Relaxed structures from a DFT study of these cases:
- an O vacancy with added H near the interface of Al2O3 on Si(001)
- an O vacancy near the interface of Al2O3 on Si(001)

They can include metastable forms and reference structures, such as a clean host or a free molecule. Learned potentials proposed many of the starting structures, and made any amorphous part.

A periodic cell (Al54H5O92Si104, net moment 1 μB), relaxed in r2SCAN:
255
Lattice="10.8885 0 0 0 10.8885 0 0.0498 0.3116 31.9149" pbc="T T T"
O 1.426 4.231 0.037
O 4.021 7.087 0.115
Si 0.213 5.281 0.526
Si 5.094 5.918 0.544
Si 5.993 10.41 0.508
Si 8.354 2.566 0.561
Si 7.726 8.749 0.645
Si 10.677 0.426 0.69
Si 2.546 3.181 0.686
Si 3.028 8.243 0.73
Si 6.85 1.324 1.847
Si 1.362 6.948 1.806
Si 6.793 6.965 1.847
Si 9.548 4.155 1.88
Si 9.479 9.685 1.89
Si 1.421 1.539 1.951
Si 4.088 4.33 1.978
Si 4.3 9.667 2.011
Si 5.5 2.833 3.149
Si 2.829 0.149 3.232
Si 8.192 5.583 3.164
Si 0.022 8.305 3.175
Si 10.885 2.845 3.318
Si 2.692 5.649 3.308
Si 8.193 0.127 3.352
Si 5.533 8.259 3.379
Si 6.841 4.211 4.541
Si 1.405 9.669 4.547
Si 4.141 1.534 4.594
Si 1.369 4.239 4.639
Si 9.544 6.951 4.561
Si 9.555 1.493 4.68
Si 4.091 6.95 4.67
Si 6.869 9.635 4.708
Si 5.479 5.556 5.946
Si 0.061 0.121 5.961
Si 5.477 0.156 5.979
Si 2.758 2.871 5.962
Si 8.182 2.888 5.971
Si 0.009 5.607 5.965
Si 2.738 8.334 5.973
Si 8.235 8.278 6.012
Si 1.403 1.496 7.328
Si 6.835 1.519 7.339
Si 4.121 4.222 7.319
Si 9.549 4.241 7.332
Si 6.835 6.919 7.333
Si 1.387 6.962 7.328
Si 4.104 9.683 7.332
Si 9.597 9.664 7.336
Si 2.752 0.14 8.699
Si 8.222 0.151 8.671
Si 0.025 2.862 8.679
Si 5.467 2.878 8.688
Si 2.765 5.591 8.667
Si 8.2 5.584 8.704
Si 0.048 8.319 8.7
Si 5.472 8.309 8.677
Si 4.112 1.511 10.032
Si 1.395 4.234 10.021
Si 9.562 6.974 10.039
Si 6.855 9.68 10.021
Si 9.554 1.507 10.071
Si 6.84 4.221 10.053
Si 4.121 6.939 10.05
Si 1.393 9.671 10.073
Si 0.023 0.137 11.437
Si 5.515 0.184 11.363
Si 2.738 2.856 11.378
Si 8.168 2.858 11.434
Si 0.037 5.61 11.368
Si 5.525 5.608 11.412
Si 2.746 8.286 11.409
Si 8.208 8.332 11.403
Si 4.163 4.183 12.684
Si 9.53 4.291 12.708
Si 4.162 9.685 12.652
Si 1.371 1.524 12.775
Si 6.826 1.492 12.841
Si 1.367 6.932 12.787
Si 6.894 6.977 12.797
Si 9.537 9.673 12.816
Si 2.813 5.514 14.002
Si 2.804 10.989 14.01
Si 10.822 2.929 14.063
Si 5.513 8.398 14.057
Si 5.441 2.88 14.174
Si 8.265 5.622 14.188
Si 10.858 8.273 14.179
Si 8.181 11.02 14.229
Si 4.136 6.974 15.254
Si 1.431 4.185 15.358
Si 1.414 9.686 15.363
Si 4.05 1.452 15.484
Si 9.467 1.645 15.54
Si 6.843 4.274 15.505
Si 6.811 9.641 15.613
Si 9.583 6.93 15.717
Si 0.444 0.607 16.448
H 6.781 1.506 16.537
Si 2.148 2.279 16.557
Si 2.673 8.155 16.605
Si 5.665 5.928 16.661
Si 5.711 0.474 16.82
Si 0.533 5.798 16.776
Si 8.282 3.165 16.996
Si 7.936 8.104 17.042
O 1.576 7.032 17.166
O 6.771 6.958 17.377
H 4.877 5.34 17.766
O 3.606 8.755 17.767
H 0.2 0.294 17.886
O 2.222 2.389 18.218
O 0.513 5.038 18.238
O 8.446 8.785 18.414
O 5.677 0.552 18.493
O 7.626 2.8 18.502
Al 7.216 1.138 19.336
Al 1.161 3.623 19.291
Al 1.804 0.897 19.356
O 1.672 10.062 19.41
O 8.892 0.588 19.48
Al 3.639 8.543 19.479
O 2.585 4.689 19.642
O 0.47 2.034 19.787
O 7.895 5.573 19.792
Al 1.216 6.074 19.751
O 5.308 7.673 19.791
O 5.538 4.66 19.881
Al 8.64 9.676 19.943
O 2.258 7.544 20.02
Al 6.266 6.242 20.056
O 10.696 7.201 20.07
Al 7.274 3.758 20.2
Al 4.87 0.605 20.406
O 3.179 1.263 20.415
Al 0.866 8.793 20.384
O 6.226 2.082 20.469
O 4.411 9.775 20.496
O 6.968 10.366 20.466
Al 9.877 1.57 20.607
Al 3.979 4.443 20.645
O 0.333 4.671 20.596
Al 9.092 6.634 20.617
O 10.186 9.65 20.808
Al 5.972 8.938 20.931
O 8.826 2.959 20.969
O 8.066 8.127 21.038
O 4.214 3.16 21.826
O 6.193 6.489 21.837
O 3.452 5.562 22.012
O 10.547 0.922 22.113
Al 3.051 1.822 22.116
O 6.911 3.995 22.082
O 1.381 9.174 22.134
O 5.059 0.792 22.241
Al 10.508 4.637 22.168
O 9.078 5.705 22.157
Al 5.828 2.499 22.341
O 1.699 3.083 22.371
Al 10.66 10.008 22.558
O 6.195 9.155 22.728
Al 8.386 3.088 22.843
Al 4.722 6.484 22.78
Al 8.209 8.413 22.863
O 7.387 1.654 22.989
Al 2.271 4.636 22.978
Al 6.686 10.921 23.018
Al 7.238 5.548 23.108
O 0.811 5.644 23.079
O 10 8.247 23.146
O 10.138 3.247 23.214
O 4.006 7.984 23.236
O 2.15 0.836 23.263
Al 0.558 1.949 23.34
O 8.365 10.169 23.322
Al 2.435 8.748 23.432
O 5.509 5.562 24.042
Al 0.048 7.008 23.987
O 7.67 7.133 23.957
O 5.345 2.73 24.146
O 8.043 4.322 24.25
Al 4.967 9.178 24.311
O 10.848 10.615 24.312
O 3.02 4.152 24.48
O 1.488 7.828 24.615
O 5.774 10.784 24.621
O 3.189 9.747 24.736
Al 4.771 4.224 24.805
Al 9.201 10.4 24.892
Al 1.999 0.39 25.025
Al 5.013 1.356 25.174
O 0.984 2.094 25.171
O 10.269 6.128 25.36
Al 8.879 5.038 25.587
Al 7.397 7.646 25.646
O 5.702 8.243 25.649
O 3.348 1.521 25.653
Al 2.291 3.115 25.837
O 8.585 8.976 25.754
O 8.568 0.549 26.213
Al 2.004 8.431 26.241
O 7.712 6.056 26.437
O 1.425 10.203 26.48
O 4.508 4.33 26.565
O 1.844 4.87 26.602
O 5.81 1.931 26.651
O 9.869 4.19 26.806
O 3.464 7.412 26.787
Al 0.276 5.721 26.935
Al 3.387 5.68 27.107
Al 7.34 1.314 27.185
O 0.796 7.496 27.209
Al 5.189 8.08 27.432
Al 8.222 9.705 27.4
O 2.72 2.836 27.733
Al 4.708 2.837 27.749
O 7.222 8.248 27.697
Al 0.393 10.817 27.786
Al 9.654 2.943 27.987
O 9.925 9.684 28.015
O 7.941 2.618 28.16
Al 7.597 6.546 28.17
O 7.051 10.845 28.247
O 10.608 1.492 28.332
O 5.635 6.499 28.272
O 4.672 9.404 28.378
O 9.422 6.851 28.527
Al 10.636 8.09 28.518
O 0.493 5.198 28.699
O 4.401 1.324 28.836
Al 1.886 4.159 28.854
O 3.303 5.237 28.883
Al 2.673 1.502 28.971
O 5.592 3.741 29.01
O 1.777 10.899 28.968
Al 5.439 10.724 29.139
O 7.944 5.189 29.293
Al 4.994 5.369 29.447
Al 7.286 3.597 29.538
Al 9.79 5.376 29.624
O 9.87 3.479 29.679
O 1.616 2.669 29.894
O 0.561 8.528 29.925
Al 10.825 2.051 30.188
Al 1.377 9.906 30.407
O 5.699 10.882 30.854
O 0.359 0.4 31.038
O 5.533 5.556 31.053
O 7.524 3.135 31.165
O 10.26 5.989 31.172
H 8.192 8.687 31.173
H 3.41 2.875 31.517
O 2.61 9.615 31.526
O 9.775 1.977 31.894

A periodic cell (Al54H5O92Si104, charge +1), relaxed in r2SCAN:
255
Lattice="10.8885 0 0 0 10.8885 0 0.0498 0.3116 31.9149" pbc="T T T"
O 1.45 4.232 0.027
O 4.023 7.074 0.111
Si 8.361 2.566 0.548
Si 0.235 5.284 0.525
Si 5.1 5.907 0.536
Si 5.994 10.42 0.491
Si 7.724 8.749 0.638
Si 10.688 0.426 0.682
Si 2.556 3.176 0.701
Si 3.034 8.24 0.715
Si 6.856 1.324 1.842
Si 1.374 6.949 1.812
Si 6.795 6.961 1.844
Si 9.558 4.153 1.872
Si 9.482 9.681 1.883
Si 1.419 1.538 1.961
Si 4.097 4.327 1.988
Si 4.302 9.667 1.999
Si 2.828 0.14 3.235
Si 5.503 2.821 3.158
Si 8.195 5.574 3.163
Si 0.02 8.297 3.177
Si 10.882 2.842 3.325
Si 2.697 5.645 3.317
Si 8.193 0.12 3.351
Si 5.529 8.255 3.375
Si 6.846 4.2 4.548
Si 4.14 1.518 4.606
Si 1.37 4.232 4.65
Si 9.545 6.939 4.568
Si 1.404 9.659 4.554
Si 9.552 1.486 4.686
Si 4.095 6.945 4.68
Si 6.867 9.625 4.714
Si 0.057 0.108 5.969
Si 5.47 0.135 6
Si 2.755 2.856 5.975
Si 8.179 2.873 5.987
Si 5.48 5.542 5.954
Si 10.895 5.595 5.981
Si 2.734 8.323 5.986
Si 8.23 8.262 6.021
Si 1.396 1.479 7.343
Si 4.12 4.207 7.33
Si 6.833 6.897 7.348
Si 1.387 6.951 7.345
Si 9.592 9.649 7.346
Si 6.831 1.5 7.357
Si 9.545 4.226 7.352
Si 4.094 9.66 7.364
Si 2.735 0.123 8.729
Si 8.212 0.122 8.69
Si 0.015 2.839 8.701
Si 5.463 2.862 8.706
Si 2.764 5.573 8.683
Si 8.194 5.564 8.732
Si 0.043 8.306 8.718
Si 5.465 8.27 8.704
Si 1.391 4.217 10.034
Si 6.847 9.642 10.042
Si 4.104 1.496 10.052
Si 9.539 1.48 10.094
Si 6.836 4.193 10.087
Si 4.123 6.893 10.093
Si 9.559 6.962 10.061
Si 1.371 9.655 10.112
Si 5.504 0.151 11.372
Si 2.731 2.846 11.398
Si 0.029 5.586 11.383
Si 2.745 8.261 11.427
Si 8.197 8.299 11.441
Si 10.872 0.117 11.486
Si 8.152 2.817 11.472
Si 5.521 5.549 11.48
Si 9.521 4.263 12.723
Si 4.159 9.663 12.674
Si 1.351 1.53 12.784
Si 4.16 4.106 12.77
Si 1.37 6.905 12.796
Si 6.8 1.433 12.876
Si 6.908 6.927 12.853
Si 9.472 9.664 12.883
Si 2.825 5.505 14.036
Si 2.785 10.993 13.995
Si 10.821 2.934 14.091
Si 5.545 8.404 14.079
Si 8.261 5.533 14.25
Si 10.836 8.241 14.164
Si 5.41 2.726 14.274
Si 8.1 11.006 14.352
Si 4.198 6.966 15.264
Si 1.36 9.715 15.306
Si 1.452 4.181 15.388
Si 6.812 4.135 15.549
Si 4.005 1.26 15.645
Si 9.463 1.649 15.562
Si 9.605 6.911 15.708
Si 6.72 9.591 15.796
Si 0.414 0.596 16.465
Si 2.715 8.26 16.476
Si 2.134 2.256 16.602
Si 5.679 5.835 16.662
Si 0.612 5.883 16.743
Si 7.96 2.743 17.096
O 1.684 7.132 17.121
Si 7.96 8.008 17.069
Si 4.906 10.501 17.217
H 7.055 1.517 17.425
O 6.86 6.782 17.38
O 3.777 9.141 17.642
H 4.819 5.305 17.738
H 0.121 0.233 17.882
O 0.528 5.134 18.191
O 2.186 2.377 18.265
O 8.504 8.691 18.421
O 8.308 3.385 18.516
O 5.195 0.279 18.762
Al 1.608 0.88 19.294
Al 1.019 3.654 19.266
O 1.667 10.031 19.258
Al 3.739 8.395 19.397
Al 6.947 0.8 19.51
O 5.409 7.715 19.453
O 8.715 0.586 19.572
O 0.302 2.05 19.665
O 2.465 4.668 19.673
Al 1.181 6.071 19.749
O 5.421 4.759 19.806
O 2.297 7.515 19.847
O 7.928 5.641 19.881
Al 6.265 6.237 19.894
Al 8.649 9.577 19.952
O 10.754 7.251 20.136
Al 7.619 3.796 20.165
O 6.541 2.294 20.287
Al 0.904 8.815 20.331
O 6.908 10.097 20.383
Al 4.368 0.218 20.523
O 0.144 4.739 20.501
O 2.852 1.094 20.556
Al 9.791 1.573 20.613
Al 3.924 4.466 20.583
Al 9.195 6.575 20.729
O 10.232 9.699 20.732
O 4.254 9.399 20.75
Al 5.982 8.658 21.026
O 8.187 8.089 21.108
O 9.054 3.099 21.169
O 4.133 3.067 21.641
O 6.042 6.79 21.645
O 5.251 0.738 21.944
O 10.599 0.94 22.043
O 6.932 4.08 22.032
O 3.438 5.565 21.982
Al 2.719 2.041 22.053
Al 5.847 2.517 22.087
O 1.409 9.236 22.092
O 1.483 3.304 22.238
Al 10.547 4.389 22.159
O 9.119 5.639 22.266
Al 10.647 10.041 22.492
Al 4.692 6.519 22.722
O 6.226 9.153 22.771
O 7.383 1.679 22.886
Al 8.239 8.444 22.89
Al 6.697 10.937 22.919
Al 8.361 3.118 22.953
Al 2.214 4.736 22.967
O 0.754 5.675 23.03
Al 7.299 5.549 23.114
O 10.031 8.329 23.173
O 8.384 10.224 23.224
O 2.113 1.04 23.345
O 3.992 7.972 23.301
Al 2.452 8.802 23.41
O 10.098 3.15 23.471
Al 0.344 1.726 23.61
O 5.535 5.569 23.906
O 7.668 7.143 23.939
O 5.328 2.753 23.96
Al 0.039 7.02 23.962
O 10.738 10.843 24.245
O 7.974 4.321 24.313
Al 5.003 9.215 24.281
O 3.011 4.119 24.384
O 5.796 10.854 24.526
O 1.482 7.896 24.588
O 3.251 9.879 24.613
Al 4.773 4.232 24.683
Al 9.124 10.486 24.834
Al 2.203 0.486 25.095
Al 5.119 1.451 25.093
O 10.266 6.157 25.348
O 1.041 2.05 25.365
Al 8.889 5.053 25.596
Al 7.399 7.674 25.642
O 5.712 8.292 25.64
O 3.484 1.623 25.695
O 8.551 9.045 25.676
Al 2.324 3.191 25.856
O 8.563 0.615 26.177
Al 1.981 8.424 26.242
O 7.726 6.089 26.431
O 1.483 10.22 26.421
O 4.498 4.369 26.459
O 1.861 4.943 26.495
O 5.904 2.049 26.565
O 9.889 4.222 26.813
O 3.469 7.453 26.76
Al 0.291 5.731 26.915
Al 3.39 5.714 27.063
Al 7.371 1.379 27.183
O 0.789 7.509 27.193
Al 5.196 8.117 27.417
Al 8.234 9.755 27.352
O 2.742 2.922 27.744
Al 4.732 2.878 27.669
O 7.265 8.283 27.66
Al 0.432 10.865 27.728
O 9.953 9.723 27.924
Al 9.694 2.978 28.003
O 7.981 2.651 28.184
Al 7.622 6.581 28.165
O 7.062 10.887 28.207
O 10.627 1.513 28.338
O 5.662 6.548 28.258
O 4.691 9.435 28.369
O 9.441 6.877 28.525
Al 10.633 8.134 28.488
O 0.536 5.214 28.676
O 4.44 1.36 28.755
O 3.322 5.292 28.846
Al 2.712 1.545 28.943
O 5.606 3.787 28.945
Al 1.923 4.195 28.933
O 1.813 10.938 28.924
Al 5.461 10.76 29.116
O 7.968 5.219 29.29
Al 5.01 5.409 29.418
Al 7.284 3.635 29.532
Al 9.822 5.403 29.62
O 9.925 3.513 29.69
O 1.658 2.677 29.908
O 0.562 8.59 29.881
Al 10.855 2.063 30.19
Al 1.411 9.942 30.373
O 5.702 10.919 30.835
O 0.4 0.421 31.034
O 5.53 5.549 31.037
O 7.535 3.151 31.151
O 10.304 6.015 31.163
H 8.193 8.679 31.169
H 3.429 2.862 31.543
O 2.629 9.601 31.495
O 9.779 1.97 31.882

A periodic cell (Al54H5O92Si104, charge +1), relaxed in r2SCAN:
255
Lattice="10.8885 0 0 0 10.8885 0 0.0498 0.3116 31.9149" pbc="T T T"
O 1.446 4.248 0.016
O 4.027 7.092 0.113
Si 0.227 5.292 0.515
Si 5.103 5.925 0.542
Si 5.999 10.417 0.496
Si 8.361 2.573 0.559
Si 7.733 8.755 0.637
Si 10.684 0.428 0.682
Si 2.557 3.192 0.678
Si 3.031 8.25 0.719
Si 6.856 1.328 1.843
Si 1.372 6.955 1.804
Si 6.803 6.971 1.843
Si 1.428 1.547 1.94
Si 9.563 4.161 1.872
Si 9.484 9.688 1.887
Si 4.097 4.336 1.978
Si 4.305 9.674 2.001
Si 5.506 2.834 3.147
Si 2.836 0.156 3.223
Si 8.203 5.586 3.158
Si 0.028 8.308 3.172
Si 8.199 0.13 3.349
Si 0.007 2.849 3.313
Si 2.701 5.654 3.307
Si 5.539 8.264 3.372
Si 6.853 4.212 4.535
Si 1.415 9.673 4.542
Si 4.148 1.532 4.594
Si 1.38 4.24 4.639
Si 9.554 6.951 4.56
Si 9.565 1.496 4.675
Si 4.103 6.953 4.668
Si 6.875 9.635 4.707
Si 5.491 5.556 5.942
Si 0.071 0.122 5.958
Si 5.482 0.151 5.983
Si 2.768 2.87 5.963
Si 8.192 2.888 5.968
Si 0.019 5.608 5.967
Si 2.748 8.338 5.969
Si 8.243 8.276 6.011
Si 1.411 1.494 7.329
Si 6.846 1.515 7.335
Si 4.135 4.22 7.316
Si 9.558 4.239 7.332
Si 6.846 6.913 7.334
Si 1.403 6.966 7.325
Si 4.11 9.677 7.344
Si 9.608 9.662 7.333
Si 2.757 0.14 8.709
Si 8.23 0.144 8.668
Si 0.03 2.857 8.68
Si 5.481 2.875 8.686
Si 2.781 5.591 8.663
Si 8.211 5.579 8.71
Si 0.063 8.32 8.699
Si 5.481 8.294 8.684
Si 4.124 1.513 10.034
Si 1.404 4.238 10.01
Si 9.582 6.972 10.037
Si 6.867 9.669 10.019
Si 9.558 1.498 10.072
Si 6.857 4.206 10.06
Si 4.141 6.916 10.067
Si 1.395 9.671 10.087
Si 5.53 0.177 11.357
Si 8.179 2.842 11.45
Si 2.743 2.868 11.368
Si 0.052 5.604 11.37
Si 5.545 5.57 11.439
Si 2.763 8.278 11.405
Si 8.225 8.322 11.4
Si 10.9 0.137 11.455
Si 4.182 9.677 12.643
Si 4.17 4.145 12.722
Si 9.553 4.276 12.716
Si 1.371 1.55 12.759
Si 1.388 6.927 12.785
Si 6.94 6.946 12.797
Si 9.512 9.673 12.841
Si 6.831 1.47 12.856
Si 2.845 5.528 14.017
Si 5.575 8.399 14.023
Si 2.809 11.017 13.958
Si 10.857 2.951 14.094
Si 5.421 2.791 14.219
Si 8.31 5.595 14.214
Si 10.862 8.264 14.162
Si 8.157 11.017 14.291
Si 4.215 6.997 15.239
Si 1.399 9.738 15.289
Si 1.49 4.205 15.392
Si 6.808 4.26 15.473
Si 4.049 1.298 15.571
Si 9.503 1.642 15.553
Si 9.647 6.931 15.732
Si 6.777 9.594 15.685
Si 0.468 0.61 16.477
Si 2.773 8.304 16.474
H 6.818 1.459 16.551
Si 2.188 2.267 16.577
Si 5.676 5.904 16.674
Si 0.678 5.904 16.78
Si 7.726 2.62 16.853
Si 7.968 8.052 17.043
O 1.745 7.167 17.139
Si 5.032 10.553 17.081
O 6.81 6.894 17.393
O 3.835 9.226 17.599
H 4.854 5.33 17.758
H 0.255 0.216 17.905
O 2.266 2.375 18.241
O 0.607 5.127 18.227
O 8.488 8.733 18.404
O 5.489 0.389 18.506
O 7.53 2.732 18.501
Al 1.783 0.875 19.345
Al 7.101 1.025 19.333
Al 1.163 3.611 19.285
O 8.822 0.569 19.446
O 1.864 9.977 19.364
Al 3.5 8.769 19.451
O 0.42 2.01 19.689
O 2.574 4.667 19.683
O 5.269 7.735 19.698
O 7.865 5.579 19.777
Al 1.233 6.047 19.791
O 5.514 4.671 19.861
O 2.273 7.553 19.917
Al 8.636 9.644 19.922
Al 6.227 6.28 19.992
O 10.722 7.171 20.125
Al 7.238 3.757 20.169
O 6.121 2.019 20.44
Al 0.868 8.753 20.376
O 6.946 10.299 20.404
Al 4.778 0.631 20.503
O 3.081 1.252 20.482
Al 9.821 1.577 20.543
O 0.287 4.627 20.561
Al 9.088 6.602 20.623
O 4.364 9.794 20.581
Al 3.978 4.449 20.668
O 10.234 9.671 20.709
O 8.774 2.955 20.934
Al 5.917 8.919 20.93
O 8.113 8.119 21.036
O 4.168 3.149 21.837
O 6.152 6.541 21.782
O 10.557 0.929 22.012
O 6.86 3.997 22.049
O 3.428 5.573 22.013
Al 2.939 1.88 22.15
O 9.071 5.659 22.147
O 1.384 9.197 22.098
Al 10.515 4.581 22.171
O 5.044 0.786 22.297
Al 5.79 2.498 22.359
O 1.614 3.107 22.405
Al 10.642 10.038 22.503
O 6.188 9.165 22.719
Al 8.345 3.105 22.822
Al 4.697 6.513 22.762
Al 8.203 8.43 22.848
O 7.364 1.663 22.965
Al 2.251 4.647 22.996
Al 6.667 10.93 23.027
Al 7.216 5.563 23.08
O 0.791 5.654 23.052
O 10.005 8.289 23.119
O 10.087 3.201 23.223
O 3.99 8.014 23.221
O 2.122 0.842 23.293
O 8.352 10.192 23.269
Al 0.468 1.861 23.404
Al 2.432 8.802 23.421
O 7.667 7.142 23.929
O 5.499 5.58 24.002
Al 0.037 7.029 23.964
O 5.355 2.756 24.153
O 8.01 4.337 24.225
O 10.77 10.768 24.231
Al 4.965 9.194 24.312
O 3.03 4.149 24.466
O 1.47 7.875 24.586
O 5.793 10.794 24.643
O 3.204 9.781 24.731
Al 4.775 4.251 24.806
Al 9.156 10.457 24.854
Al 2.065 0.44 25.066
Al 5.045 1.381 25.186
O 1.002 2.103 25.213
O 10.256 6.142 25.329
Al 8.867 5.046 25.561
Al 7.396 7.66 25.63
O 5.694 8.238 25.628
O 3.382 1.56 25.678
O 8.57 9.014 25.704
Al 2.289 3.16 25.855
O 8.55 0.582 26.196
Al 1.991 8.443 26.228
O 7.705 6.066 26.415
O 1.403 10.224 26.439
O 1.837 4.912 26.546
O 4.496 4.36 26.561
O 5.827 1.973 26.657
O 9.861 4.207 26.787
O 3.453 7.434 26.775
Al 0.265 5.73 26.915
Al 3.362 5.704 27.107
Al 7.346 1.344 27.199
O 0.783 7.509 27.181
Al 5.185 8.094 27.416
Al 8.216 9.728 27.367
O 2.707 2.88 27.748
Al 4.704 2.863 27.749
O 7.232 8.26 27.654
Al 0.384 10.841 27.765
Al 9.66 2.972 27.988
O 9.919 9.7 27.977
O 7.949 2.641 28.174
Al 7.598 6.558 28.151
O 7.053 10.86 28.237
O 10.602 1.51 28.329
O 5.639 6.525 28.267
O 4.676 9.425 28.354
O 9.425 6.859 28.502
Al 10.627 8.109 28.491
O 0.499 5.204 28.679
O 4.396 1.342 28.822
Al 1.887 4.177 28.92
O 3.295 5.267 28.885
O 1.774 10.912 28.94
Al 2.668 1.519 28.965
O 5.588 3.766 29.007
Al 5.438 10.741 29.128
O 7.947 5.21 29.286
Al 4.992 5.397 29.442
Al 7.28 3.622 29.543
Al 9.794 5.395 29.617
O 9.883 3.501 29.68
O 1.616 2.667 29.914
O 0.559 8.546 29.892
Al 10.817 2.056 30.188
Al 1.38 9.916 30.386
O 5.699 10.894 30.844
O 0.361 0.402 31.028
O 5.539 5.567 31.048
O 7.53 3.155 31.166
O 10.278 6.009 31.16
H 8.204 8.69 31.168
H 3.429 2.891 31.512
O 2.61 9.613 31.507
O 9.777 1.978 31.887
